Relaxed surfaces of Zr3LiAl2N (Fd-3m)

Miller indices refer to the conventional cell with roughly a = 12.2 Å. A slab's termination, or an adsorbate's site, needn't be the most stable one. Unless it was free, the lattice is the bulk crystal's, which may come from another functional.

A (111) slab (16 Al, 8 Li, 8 N and 24 Zr atoms, net moment 1.6 μB), relaxed in r2SCAN with the first 21 atoms held:
56
Lattice="8.6821 0 0 -4.341 7.5189 0 0 0 28.3362" pbc="T T F"
Zr 2.171 1.935 11.448
Zr 0.591 4.672 11.448
Zr 3.75 4.672 11.448
Al -2.171 4.637 13.127
Al -3.581 7.08 13.127
Al -0.76 7.08 13.127
Zr -0.591 2.165 13.221
Zr 4.932 2.165 13.221
Zr 2.171 6.948 13.221
Al 2.171 3.759 13.747
Li 2.171 1.253 14.589
N 6.512 1.253 14.589
Li 0 5.013 14.589
Li 4.341 5.013 14.589
Al -2.171 6.266 15.43
Zr 4.932 0.341 15.957
Zr 8.092 0.341 15.957
Zr 6.512 3.078 15.957
Al 0.76 2.945 16.051
Al 3.581 2.945 16.051
Al 2.171 5.388 16.051
Li -2.171 3.785 7.35
Li -4.319 7.506 7.35
Li -0.022 7.506 7.35
N 2.171 3.759 7.916
Al 6.512 1.253 8.354
Zr 0.608 2.857 8.878
Zr 3.733 2.857 8.878
Zr 2.171 5.564 8.878
Al 2.171 0.32 9.071
Al -0.808 5.479 9.071
Al 5.149 5.479 9.071
Zr 4.909 0.328 10.601
Zr 8.115 0.328 10.601
Zr 6.512 3.104 10.601
N 0.001 2.507 11.034
N 4.34 2.507 11.034
N 2.171 6.265 11.034
Li -2.171 6.266 11.11
Zr 2.171 0.58 17.702
Zr -0.583 5.349 17.702
Zr 4.924 5.349 17.702
N -2.171 3.783 18.112
Li 2.171 3.759 18.083
N -4.32 7.507 18.112
N -0.021 7.507 18.112
Zr -0.593 2.164 18.6
Zr 4.934 2.164 18.6
Zr 2.171 6.951 18.6
Al 2.171 2.181 20.15
Al 0.804 4.549 20.15
Al 3.537 4.549 20.15
Zr -2.171 4.376 20.223
Zr -3.807 7.211 20.223
Zr -0.534 7.211 20.223
Al 6.512 1.253 20.742

A (311) slab (24 Al, 12 Li, 12 N and 36 Zr atoms, net moment 6.9 μB), relaxed in r2SCAN with the first 28 atoms held:
84
Lattice="8.6821 0 0 -4.341 14.3976 0 0 0 25.2295" pbc="T T F"
Zr 0.591 11.005 11.202
Zr 3.75 11.005 11.202
Al 2.171 6.348 11.298
Li 2.171 0.654 11.413
N 6.512 0.654 11.413
Li 0 7.853 11.413
Li 4.341 7.853 11.413
Al -2.171 9.358 11.528
Zr -0.591 4.701 11.624
Zr 4.932 4.701 11.624
Al 2.171 8.9 12.501
Zr 0.591 13.863 12.549
Zr 3.75 13.863 12.549
Zr -2.171 12.078 12.631
Al 0.76 2.389 12.825
Al 3.581 2.389 12.825
Zr 6.512 2.319 12.971
Li 2.171 4.581 13.264
N 6.512 4.581 13.264
N 0 11.78 13.264
N 4.341 11.78 13.264
Zr 6.512 6.843 13.557
Al 0.76 6.773 13.703
Al 3.581 6.773 13.703
Zr 2.171 11.481 13.897
Al 2.171 0.262 14.028
Zr -0.591 9.696 13.979
Zr 4.932 9.696 13.979
Li 6.512 6.965 7.367
Li 0.135 14.344 7.509
Li 4.206 14.344 7.509
Al -2.171 12.866 7.644
Zr 0.515 3.194 7.65
Zr 3.826 3.194 7.65
Al 6.512 1.628 7.848
N 2.171 7.081 8.128
Zr 0.556 11.304 8.1
Zr 3.785 11.304 8.1
Al 2.171 1.071 8.743
Zr 0.581 6.056 8.84
Zr 3.76 6.056 8.84
Zr 6.512 4.176 8.988
Al -0.763 8.92 9.137
Al 5.104 8.92 9.137
Zr 2.171 8.826 9.177
N 2.171 11.135 9.541
N 0.01 3.922 9.591
N 4.331 3.922 9.591
Li -2.171 11.114 9.644
Zr 2.171 13.388 9.897
Al -3.593 13.304 9.953
Al -0.748 13.304 9.953
Zr 4.918 1.797 10.231
Zr 8.105 1.797 10.231
Zr 2.171 3.658 10.237
Al 6.512 6.825 10.261
Zr -0.565 4.421 14.842
Zr 4.906 4.421 14.842
Li 2.171 8.519 14.988
Al 2.171 14.195 15.03
Li -0.018 1.346 15.078
Li 4.359 1.346 15.078
N -2.171 8.534 15.193
Al 2.171 2.819 15.306
Zr -0.522 12.591 15.345
Zr 4.863 12.591 15.345
Al 6.512 2.415 16.259
Zr -0.528 7.357 16.264
Zr 4.869 7.357 16.264
Zr 2.171 5.603 16.387
Al 0.803 10.157 16.433
Al 3.538 10.157 16.433
Zr -2.171 10.307 16.597
N -2.171 12.5 16.722
N 0.008 5.243 16.948
N 4.333 5.243 16.948
Zr 2.171 0.177 17.13
Al 5.111 0.36 17.347
Al 7.912 0.36 17.347
Li 2.171 12.392 17.255
Zr 6.512 5.075 17.382
Al 2.171 8.219 17.504
Zr 0.515 3.234 17.55
Zr 3.826 3.234 17.55

A (110) slab (24 Al, 12 Li, 12 N and 36 Zr atoms, net moment 3.8 μB), relaxed in r2SCAN with the first 44 atoms held:
84
Lattice="8.6821 0 0 0 12.2783 0 0 0 29.5429" pbc="T T F"
Al 2.171 5.602 11.841
Al 6.512 6.676 11.841
Zr 4.932 1.535 12.01
Zr 8.092 1.535 12.01
Zr 0.591 10.743 12.01
Zr 3.75 10.743 12.01
Li 2.171 3.07 12.601
N 6.512 3.07 12.601
N 2.171 9.209 12.601
Li 6.512 9.209 12.601
Zr 4.932 4.604 13.191
Zr 8.092 4.604 13.191
Zr 0.591 7.674 13.191
Zr 3.75 7.674 13.191
Al 2.171 0.537 13.361
Al 6.512 11.741 13.361
Li 0 0 14.771
Li 4.341 0 14.771
Zr 6.512 2.37 14.771
Al 0.76 2.532 14.771
Al 3.581 2.532 14.771
Zr 2.171 5.44 14.771
N 0 6.139 14.771
N 4.341 6.139 14.771
Zr 6.512 6.839 14.771
Al 5.101 9.746 14.771
Al 7.922 9.746 14.771
Zr 2.171 9.908 14.771
Al 2.171 0.537 16.182
Al 6.512 11.741 16.182
Zr 4.932 4.604 16.351
Zr 8.092 4.604 16.351
Zr 0.591 7.674 16.351
Zr 3.75 7.674 16.351
Li 2.171 3.07 16.942
N 6.512 3.07 16.942
N 2.171 9.209 16.942
Li 6.512 9.209 16.942
Zr 4.932 1.535 17.533
Zr 8.092 1.535 17.533
Zr 0.591 10.743 17.533
Zr 3.75 10.743 17.533
Al 2.171 5.602 17.702
Al 6.512 6.676 17.702
Al 2.171 0.855 7.73
Al 6.512 11.516 7.657
Li 6.512 8.842 8.199
N 6.512 2.778 8.584
N 2.171 9.524 8.565
Zr 0.599 10.789 8.837
Zr 3.742 10.789 8.837
Zr 4.951 1.492 8.851
Zr 8.072 1.492 8.851
Li 0.004 6.139 10.249
Li 4.337 6.139 10.249
Zr 2.171 0.728 10.421
Zr 6.512 3.7 10.425
Zr 2.171 8.584 10.407
Zr 6.512 11.521 10.417
Al 0.805 3.552 10.549
Al 3.536 3.552 10.549
N 4.35 12.271 10.452
N 8.673 12.271 10.452
Al 5.119 8.709 10.563
Al 7.904 8.709 10.563
Zr 2.171 8.568 19.047
N 4.346 -0.001 19.081
N 8.677 -0.001 19.081
Zr 2.171 0.745 19.102
Al 0.782 3.572 19.062
Al 3.559 3.572 19.062
Zr 6.512 3.693 19.054
Al 5.09 8.688 19.059
Al 7.933 8.688 19.059
Zr 6.512 11.517 19.109
Li 4.342 6.137 19.355
Li 8.681 6.137 19.355
Zr 4.87 1.417 20.708
Zr 8.153 1.417 20.708
Zr 0.538 10.85 20.684
Zr 3.803 10.85 20.684
Li 6.512 8.9 21.404
Al 2.171 0.549 21.886
Al 6.512 11.705 21.91

A (511) slab (40 Al, 20 Li, 20 N and 60 Zr atoms, net moment 7.8 μB), relaxed in r2SCAN with the first 56 atoms held:
140
Lattice="8.6821 0 0 -4.341 22.5566 0 0 0 27.488" pbc="T T F"
Zr 6.512 4.368 11.553
Zr 0.591 19.482 11.77
Zr 3.75 19.482 11.77
Al 2.171 1.211 11.945
N 0 4.177 12.226
N 4.341 4.177 12.226
Li -2.171 15.455 12.226
N 2.171 15.455 12.226
Al 6.512 7.143 12.506
Zr 0.591 11.429 12.682
Zr 3.75 11.429 12.682
Zr 2.171 3.987 12.899
Zr 4.932 2.239 13.273
Zr 8.092 2.239 13.273
Al 6.512 9.858 13.274
Al -0.76 17.398 13.334
Al 5.101 17.398 13.334
Zr 2.171 21.912 13.325
Li 0 8.354 13.407
Li 4.341 8.354 13.407
Li -2.171 19.633 13.407
N 2.171 19.633 13.407
Al 2.171 6.851 13.541
Zr 0.591 14.47 13.542
Zr 3.75 14.47 13.542
Zr 2.171 17.354 13.49
Al -3.581 21.867 13.481
Al -0.76 21.867 13.481
Zr -2.171 12.722 13.916
Zr -0.591 5.28 14.133
Zr 4.932 5.28 14.133
Al 2.171 9.565 14.308
Li 2.171 1.253 14.589
N 6.512 1.253 14.589
N 0 12.531 14.589
N 4.341 12.531 14.589
Al -2.171 15.498 14.869
Zr 0.591 19.783 15.045
Zr 3.75 19.783 15.045
Zr 2.171 12.341 15.262
Zr -0.591 10.593 15.636
Zr 4.932 10.593 15.636
Al -2.171 18.212 15.637
Al 0.76 3.195 15.697
Al 3.581 3.195 15.697
Zr 6.512 7.709 15.688
Li 2.171 5.43 15.77
N 6.512 5.43 15.77
Al 0.76 7.665 15.844
Al 3.581 7.665 15.844
Li 0 16.709 15.77
Li 4.341 16.709 15.77
Zr 4.932 0.267 15.905
Zr 8.092 0.267 15.905
Zr 6.512 3.151 15.853
Al 2.171 15.205 15.903
Li 2.171 20.973 7.228
Al 2.171 13.139 8.014
Zr -0.572 17.447 8.066
Zr 4.913 17.447 8.066
Li 6.512 2.97 8.387
Al 2.171 15.78 8.442
Li -0.093 14.28 8.479
Li 4.434 14.28 8.479
Zr 0.683 7.982 8.621
Zr 3.658 7.982 8.621
Al 5.098 0.596 8.668
Al 7.925 0.596 8.668
Zr 2.171 5.104 8.697
Al -0.81 5.331 8.815
Al 5.151 5.331 8.815
Zr 2.171 0.799 8.873
N 2.171 2.922 8.93
Al -2.171 12.655 8.888
Zr -3.776 20.36 8.902
Zr -0.565 20.36 8.902
Zr 2.171 18.521 9.248
Zr 0.578 11.201 9.441
Zr 3.763 11.201 9.441
Al -2.171 15.482 9.57
N 2.171 7.061 9.9
Li 6.512 7.202 9.862
N -0.025 18.392 9.892
N 4.366 18.392 9.892
Al 2.171 21.321 10.094
Zr 0.521 3.056 10.299
Zr 3.82 3.056 10.299
Zr -2.171 18.219 10.613
Al 6.512 1.514 10.861
Zr 0.576 16.404 10.866
Zr 3.765 16.404 10.866
Al -0.712 9.042 11
Al 5.053 9.042 11
N 2.171 11.259 11.034
Zr 2.171 13.527 10.975
Li -2.171 11.275 11.098
Al -0.75 13.505 11.077
Al 5.092 13.505 11.077
Al -2.171 21.092 11.139
Li 0.025 22.553 11.085
Li 4.316 22.553 11.085
Zr 0.571 6.136 11.179
Zr 3.77 6.136 11.179
Zr 2.171 9.025 11.155
Zr -2.171 20.978 16.253
Zr -0.533 13.633 16.527
Zr 4.874 13.633 16.527
Al 2.171 17.913 16.703
N -0.011 20.865 16.946
N 4.352 20.865 16.946
Li 2.171 9.517 16.979
N 6.512 9.661 16.975
Al 2.171 1.236 17.219
Zr -0.541 5.548 17.416
Zr 4.882 5.548 17.416
Zr 2.171 20.777 17.599
Al 2.171 4.084 17.872
N -2.171 13.73 17.875
Al 0.805 11.398 18.013
Al 3.536 11.398 18.013
Zr -0.568 18.842 18.035
Zr 4.909 18.842 18.035
Zr -2.171 15.943 18.067
Al 0.796 16.039 18.098
Al 3.545 16.039 18.098
Zr -0.6 8.692 18.226
Zr 4.941 8.692 18.226
Zr -2.171 11.589 18.166
Al 6.512 0.975 18.332
Li 0.068 2.452 18.281
Li 4.273 2.452 18.281
Li 2.171 13.71 18.411
Zr 2.171 6.764 18.632
Zr -3.75 21.888 18.734
Zr -0.591 21.888 18.734
N -2.171 17.883 18.819
Al 6.512 3.635 18.86
N -0.086 6.844 19.138
N 4.427 6.844 19.138
Zr 6.512 6.543 19.764

A (111) slab (16 Al, 8 Li, 8 N and 24 Zr atoms, net moment 3 μB), relaxed in r2SCAN with the first 18 atoms held:
56
Lattice="8.6821 0 0 -4.341 7.5189 0 0 0 29.1777" pbc="T T F"
Al -2.171 4.637 13.127
Al -3.581 7.08 13.127
Al -0.76 7.08 13.127
Zr -0.591 2.165 13.221
Zr 4.932 2.165 13.221
Zr 2.171 6.948 13.221
Al 2.171 3.759 13.747
Li 2.171 1.253 14.589
N 6.512 1.253 14.589
Li 0 5.013 14.589
Li 4.341 5.013 14.589
Al -2.171 6.266 15.43
Zr 4.932 0.341 15.957
Zr 8.092 0.341 15.957
Zr 6.512 3.078 15.957
Al 0.76 2.945 16.051
Al 3.581 2.945 16.051
Al 2.171 5.388 16.051
Li -2.171 3.801 7.284
Li -4.305 7.498 7.284
Li -0.036 7.498 7.284
Al 6.512 1.253 8.364
Al 2.171 0.372 8.995
Zr 0.567 2.834 8.964
Zr 3.774 2.834 8.964
Al -0.763 5.453 8.995
Al 5.104 5.453 8.995
Zr 2.171 5.611 8.964
Zr 4.909 0.328 10.588
Zr 8.114 0.328 10.588
Zr 6.512 3.103 10.588
N 0.013 2.514 11.051
N 4.328 2.514 11.051
Li -2.171 6.266 11.056
N 2.171 6.251 11.051
Zr 2.171 1.929 11.513
Zr 0.586 4.674 11.513
Zr 3.755 4.674 11.513
Zr 2.171 0.582 17.73
Zr -0.581 5.348 17.73
Zr 4.922 5.348 17.73
Li 2.171 3.759 18.028
N -2.171 3.773 18.115
N -4.33 7.512 18.115
N -0.011 7.512 18.115
Zr -0.591 2.165 18.604
Zr 4.932 2.165 18.604
Zr 2.171 6.948 18.604
Al 2.171 2.218 20.068
Al 0.836 4.53 20.068
Al 3.505 4.53 20.068
Zr -2.171 4.466 20.262
Zr -3.729 7.166 20.262
Zr -0.612 7.166 20.262
Al 6.512 1.253 20.725
N -2.171 6.266 21.251

A (211) slab (40 Al, 20 Li, 20 N and 60 Zr atoms, net moment 13.2 μB), relaxed in r2SCAN with the first 52 atoms held:
140
Lattice="8.6821 0 0 0 21.2666 0 0 0 27.5315" pbc="T T F"
Al 6.512 1.462 11.635
Zr 0.591 3.141 11.6
Zr 3.75 3.141 11.6
Zr 0.591 8.457 11.6
Zr 3.75 8.457 11.6
Al 0.76 15.64 11.698
Al 3.581 15.64 11.698
Zr 6.512 10.229 11.831
Zr 6.512 15.546 11.831
Al 2.171 0.842 12.513
N 2.171 7.089 12.513
Li 6.512 7.089 12.513
Al 2.171 13.336 12.513
Li 2.171 17.722 12.513
N 6.512 17.722 12.513
Zr 6.512 3.948 13.194
Zr 6.512 19.898 13.194
Al 0.76 19.805 13.327
Al 3.581 19.805 13.327
Zr 0.591 5.721 13.425
Zr 3.75 5.721 13.425
Zr 0.591 11.037 13.425
Zr 3.75 11.037 13.425
Al 6.512 12.716 13.39
N 0 3.544 13.766
N 4.341 3.544 13.766
Li 0 14.178 13.766
Li 4.341 14.178 13.766
Zr 4.932 1.368 14.107
Zr 8.092 1.368 14.107
Al 2.171 15.64 14.141
Zr 4.932 17.318 14.107
Zr 8.092 17.318 14.107
Al 5.101 8.551 14.204
Al 7.922 8.551 14.204
Zr 2.171 3.141 14.337
Zr 2.171 8.457 14.337
Li 2.171 0 15.019
N 6.512 0 15.019
Al 6.512 6.247 15.019
N 2.171 10.633 15.019
Li 6.512 10.633 15.019
Al 6.512 15.019 15.019
Zr 2.171 12.809 15.701
Zr 2.171 18.126 15.701
Al 5.101 12.716 15.833
Al 7.922 12.716 15.833
Zr 4.932 3.948 15.931
Zr 8.092 3.948 15.931
Al 2.171 5.627 15.896
Zr 4.932 19.898 15.931
Zr 8.092 19.898 15.931
Li 6.512 21.201 7.216
Al 2.171 14.891 7.73
N 2.171 20.931 7.861
Zr 6.512 12.851 8.296
Zr 6.512 18.067 8.306
Al 6.512 5.562 8.415
Al 0.79 12.77 8.352
Al 3.551 12.77 8.352
Li 0.136 7.059 8.542
Li 4.205 7.059 8.542
Zr 0.535 19.879 8.479
Zr 3.806 19.879 8.479
Zr 0.581 3.955 8.583
Zr 3.76 3.955 8.583
N 4.352 17.713 8.763
N 8.671 17.713 8.763
Zr 2.171 1.29 9.148
Zr 4.875 15.557 9.074
Zr 8.148 15.557 9.074
Al 5.088 1.415 9.213
Al 7.935 1.415 9.213
Al 2.171 8.623 9.232
Zr 4.852 10.268 9.18
Zr 8.171 10.268 9.18
Zr 2.171 17.301 9.277
N 2.171 3.532 9.986
Al 6.512 7.934 9.964
N 6.512 14.209 9.992
Al 6.512 20.422 9.978
Li 6.512 3.495 10.071
Li 2.171 14.144 10.116
Zr 2.171 11.057 10.632
Zr 2.171 5.723 10.719
Al 5.094 5.62 10.763
Al 7.929 5.62 10.763
Al 2.171 19.743 10.891
Zr 4.916 12.866 10.96
Zr 8.107 12.866 10.96
Zr 4.915 18.136 10.973
Zr 8.108 18.136 10.973
N 4.351 10.668 11.267
N 8.672 10.668 11.267
Li 0.005 21.241 11.265
Li 4.336 21.241 11.265
Li 0.017 7.119 16.257
Li 4.324 7.119 16.257
N 4.343 17.691 16.274
N 8.68 17.691 16.274
Zr 0.57 10.187 16.546
Zr 3.771 10.187 16.546
Zr 0.59 15.497 16.632
Zr 3.751 15.497 16.632
Al 6.512 8.549 16.704
Zr 6.512 1.358 16.825
Al 0.751 1.466 16.763
Al 3.59 1.466 16.763
Zr 6.512 17.293 16.907
Li 6.512 14.188 17.412
Li 2.171 3.607 17.486
N 6.512 3.552 17.542
Al 2.171 20.454 17.497
Al 2.171 7.939 17.606
N 2.171 14.118 17.581
Zr 6.512 5.797 18.114
Zr 6.512 11.061 18.259
Al 6.512 19.779 18.328
Al 0.736 5.696 18.356
Al 3.605 5.696 18.356
Zr 0.514 12.78 18.449
Zr 3.827 12.78 18.449
Zr 0.606 18.058 18.413
Zr 3.735 18.058 18.413
N 4.349 10.612 18.763
N 8.674 10.612 18.763
Zr 4.916 3.123 18.946
Zr 8.107 3.123 18.946
Zr 4.839 8.524 19.004
Zr 8.184 8.524 19.004
Li 4.431 21.258 19.012
Li 8.592 21.258 19.012
Al 2.171 1.53 19.101
Al 5.148 15.544 19.141
Al 7.875 15.544 19.141
Zr 2.171 10.347 19.163
Zr 2.171 15.529 19.333
N 2.171 17.523 19.633
Al 6.512 13.432 19.816
Li 6.512 17.762 20.177

A (211) slab (40 Al, 20 Li, 20 N and 60 Zr atoms, net moment 12.8 μB), relaxed in r2SCAN with the first 47 atoms held:
140
Lattice="8.6821 0 0 0 21.2666 0 0 0 26.8496" pbc="T T F"
N 2.171 0 11.831
Li 6.512 0 11.831
Al 2.171 6.247 11.831
Li 2.171 10.633 11.831
N 6.512 10.633 11.831
Al 2.171 15.019 11.831
Zr 6.512 12.809 12.513
Zr 6.512 18.126 12.513
Al 0.76 12.716 12.645
Al 3.581 12.716 12.645
Zr 0.591 3.948 12.743
Zr 3.75 3.948 12.743
Al 6.512 5.627 12.708
Zr 0.591 19.898 12.743
Zr 3.75 19.898 12.743
Li 0 7.089 13.084
Li 4.341 7.089 13.084
N 0 17.722 13.084
N 4.341 17.722 13.084
Zr 4.932 10.229 13.425
Zr 8.092 10.229 13.425
Zr 4.932 15.546 13.425
Zr 8.092 15.546 13.425
Al 5.101 1.462 13.523
Al 7.922 1.462 13.523
Al 2.171 8.551 13.46
Zr 2.171 1.368 13.655
Zr 2.171 17.318 13.655
N 2.171 3.544 14.337
Li 6.512 3.544 14.337
Al 6.512 7.93 14.337
Li 2.171 14.178 14.337
N 6.512 14.178 14.337
Al 6.512 20.425 14.337
Zr 2.171 5.721 15.019
Zr 2.171 11.037 15.019
Al 5.101 5.627 15.151
Al 7.922 5.627 15.151
Zr 4.932 12.809 15.249
Zr 8.092 12.809 15.249
Zr 4.932 18.126 15.249
Zr 8.092 18.126 15.249
Al 2.171 19.805 15.214
Li 0 0 15.59
Li 4.341 0 15.59
N 0 10.633 15.59
N 4.341 10.633 15.59
Zr 6.512 5.774 7.601
Al 0.774 5.752 7.695
Al 3.567 5.752 7.695
Zr 6.512 10.856 7.67
Al 6.512 19.747 7.73
Zr 0.507 12.668 7.83
Zr 3.834 12.668 7.83
Zr 0.575 18.129 7.894
Zr 3.766 18.129 7.894
Li 0.128 21.239 7.856
Li 4.213 21.239 7.856
N 0.048 10.563 8.044
N 4.293 10.563 8.044
Zr 4.926 8.436 8.427
Zr 8.097 8.436 8.427
Al 2.171 1.547 8.517
Zr 4.844 3.2 8.481
Zr 8.179 3.2 8.481
Al 5.078 15.546 8.479
Al 7.945 15.546 8.479
Zr 2.171 10.186 8.685
Zr 2.171 15.454 8.731
Al 6.512 13.289 9.199
Al 6.512 0.855 9.28
Li 2.171 7.149 9.318
N 6.512 7.115 9.339
N 2.171 17.695 9.297
Li 6.512 17.645 9.353
Zr 2.171 3.983 9.942
Zr 2.171 19.892 10.031
Al 2.171 12.686 10.134
Al 5.095 19.8 10.081
Al 7.928 19.8 10.081
Zr 4.91 5.792 10.278
Zr 8.113 5.792 10.278
Zr 4.913 11.075 10.28
Zr 8.11 11.075 10.28
N 4.354 3.576 10.577
N 8.669 3.576 10.577
Li 4.36 14.133 10.579
Li 8.663 14.133 10.579
Zr 0.592 1.363 10.862
Zr 3.749 1.363 10.862
Zr 0.588 17.291 10.896
Zr 3.753 17.291 10.896
Al 0.751 8.561 11.006
Al 3.59 8.561 11.006
Al 6.512 15.609 10.972
Zr 6.512 3.163 11.144
Zr 6.512 8.482 11.153
Zr 0.573 3.118 15.876
Zr 3.768 3.118 15.876
Zr 0.593 8.419 15.944
Zr 3.748 8.419 15.944
Al 6.512 1.509 15.957
Al 0.747 15.661 16.062
Al 3.594 15.661 16.062
Zr 6.512 10.229 16.238
Zr 6.512 15.547 16.151
Li 6.512 7.11 16.725
Al 2.171 13.369 16.771
N 6.512 17.746 16.838
Li 2.171 17.777 16.778
Al 2.171 0.836 16.868
N 2.171 7.033 16.897
Zr 6.512 3.941 17.566
Al 0.753 19.857 17.645
Al 3.588 19.857 17.645
Zr 0.612 10.964 17.73
Zr 3.729 10.964 17.73
Al 6.512 12.719 17.739
Zr 6.512 19.948 17.696
Zr 0.522 5.678 17.761
Zr 3.819 5.678 17.761
N 0.015 3.529 18.086
N 4.326 3.529 18.086
Li 0.098 14.078 18.268
Li 4.243 14.078 18.268
Zr 4.931 17.252 18.3
Zr 8.093 17.252 18.3
Zr 4.873 1.366 18.371
Zr 8.15 1.366 18.371
Al 2.171 15.768 18.392
Al 5.148 8.454 18.456
Al 7.875 8.454 18.456
Zr 2.171 3.193 18.558
Zr 2.171 8.431 18.651
N 6.512 0.317 18.975
N 2.171 10.427 18.952
Al 6.512 6.338 19.116
Al 6.512 15.018 19.082
Li 6.512 10.659 19.537
Li 2.171 0.075 19.637

A (221) slab (40 Al, 20 Li, 20 N and 60 Zr atoms, net moment 9.8 μB), relaxed in r2SCAN with the first 72 atoms held:
140
Lattice="8.6821 0 0 0 26.0462 0 0 0 29.197" pbc="T T F"
Al 6.512 22.682 11.72
Zr 6.512 5.128 11.826
Al 0.76 5.281 11.772
Al 3.581 5.281 11.772
Al 2.171 21.669 12.079
Zr 2.171 16.577 12.383
Li 0 2.894 12.616
Li 4.341 2.894 12.616
Zr 4.932 7.762 12.571
Zr 8.092 7.762 12.571
N 0 15.917 12.616
N 4.341 15.917 12.616
Zr 0.591 24.072 12.661
Zr 3.75 24.072 12.661
Zr 6.512 15.257 12.849
Al 6.512 10.165 13.153
Zr 2.171 0.66 13.406
Al 5.101 0.507 13.46
Al 7.922 0.507 13.46
Al 2.171 9.152 13.512
Li 2.171 6.512 13.639
N 6.512 6.512 13.639
Zr 4.932 17.891 13.594
Zr 8.092 17.891 13.594
Li 2.171 19.535 13.639
N 6.512 19.535 13.639
Zr 4.932 21.178 13.684
Zr 8.092 21.178 13.684
Al 2.171 3.871 13.767
Al 5.101 12.516 13.818
Al 7.922 12.516 13.818
Zr 2.171 12.363 13.872
Al 6.512 2.858 14.125
Zr 6.512 23.812 14.429
Zr 0.591 14.997 14.617
Zr 3.75 14.997 14.617
Zr 4.932 5.261 14.708
Zr 8.092 5.261 14.708
Li 0 10.129 14.662
Li 4.341 10.129 14.662
N 0 23.152 14.662
N 4.341 23.152 14.662
Zr 2.171 22.493 14.896
Al 2.171 17.401 15.2
Al 0.76 7.742 15.506
Al 3.581 7.742 15.506
Zr 6.512 7.895 15.452
Al 6.512 16.387 15.558
Zr 0.591 25.126 15.64
Zr 3.75 25.126 15.64
N 2.171 0.724 15.686
Li 6.512 0.724 15.686
Zr 0.591 2.367 15.731
Zr 3.75 2.367 15.731
N 2.171 13.747 15.686
Li 6.512 13.747 15.686
Al 6.512 11.106 15.813
Zr 6.512 19.599 15.919
Al 0.76 19.752 15.865
Al 3.581 19.752 15.865
Al 2.171 10.093 16.171
Zr 2.171 5.001 16.475
N 0 4.341 16.709
N 4.341 4.341 16.709
Li 0 17.364 16.709
Li 4.341 17.364 16.709
Zr 4.932 22.232 16.664
Zr 8.092 22.232 16.664
Zr 0.591 12.496 16.754
Zr 3.75 12.496 16.754
Zr 6.512 3.681 16.942
Al 6.512 24.636 17.246
Li 6.512 11.109 7.348
Al 6.512 8.441 7.696
N 2.171 10.657 7.893
Al 2.171 7.008 8.2
Li 4.36 14.473 8.375
Li 8.663 14.473 8.375
Zr 0.596 9.556 8.571
Zr 3.745 9.556 8.571
Zr 2.171 12.162 9.312
Li 2.171 18.158 9.414
Li 2.171 4.653 9.526
Al 5.131 12.066 9.496
Al 7.892 12.066 9.496
Zr 4.942 6.702 9.573
Zr 8.081 6.702 9.573
Al 2.171 15.438 9.693
N 6.512 5.429 9.773
N 6.512 17.966 9.963
Al 6.512 14.353 10.126
Zr 6.512 9.354 10.298
Li 4.35 21.742 10.392
Li 8.673 21.742 10.392
N 0.002 8.668 10.581
N 4.339 8.668 10.581
Zr 4.945 16.836 10.628
Zr 8.078 16.836 10.628
Zr 2.171 7.948 10.791
Zr 6.512 19.448 11.373
Li 6.512 25.379 11.38
Al 0.801 19.339 11.521
Al 3.54 19.339 11.521
Zr 0.59 10.638 11.552
Zr 3.751 10.638 11.552
N 2.171 12.288 11.574
Zr 0.566 13.925 11.586
Zr 3.775 13.925 11.586
Li 6.512 12.274 11.657
N 2.171 25.196 12.032
Al 5.129 14.922 17.52
Al 7.894 14.922 17.52
Zr 2.171 15.048 17.453
Al 2.171 23.648 17.481
Li 2.171 7.967 17.674
N 6.512 7.986 17.71
Zr 4.925 9.619 17.742
Zr 8.098 9.619 17.742
Zr 4.933 6.294 17.758
Zr 8.09 6.294 17.758
Zr 2.171 0.747 17.885
Al 5.146 0.901 17.86
Al 7.877 0.901 17.86
Zr 6.512 12.281 18.502
Zr 0.528 3.47 18.655
Zr 3.813 3.47 18.655
N -0.001 11.564 18.716
N 4.342 11.564 18.716
Zr 2.171 10.872 18.997
Al 2.171 5.884 19.253
Al 6.512 4.8 19.54
Zr 0.519 13.433 19.788
Zr 3.822 13.433 19.788
Zr 6.512 7.997 19.891
Al 0.803 8.171 19.864
Al 3.539 8.171 19.864
Zr 4.859 10.744 20.705
Zr 8.164 10.744 20.705
Al 6.512 12.966 21.219
Al 2.171 12.003 21.559
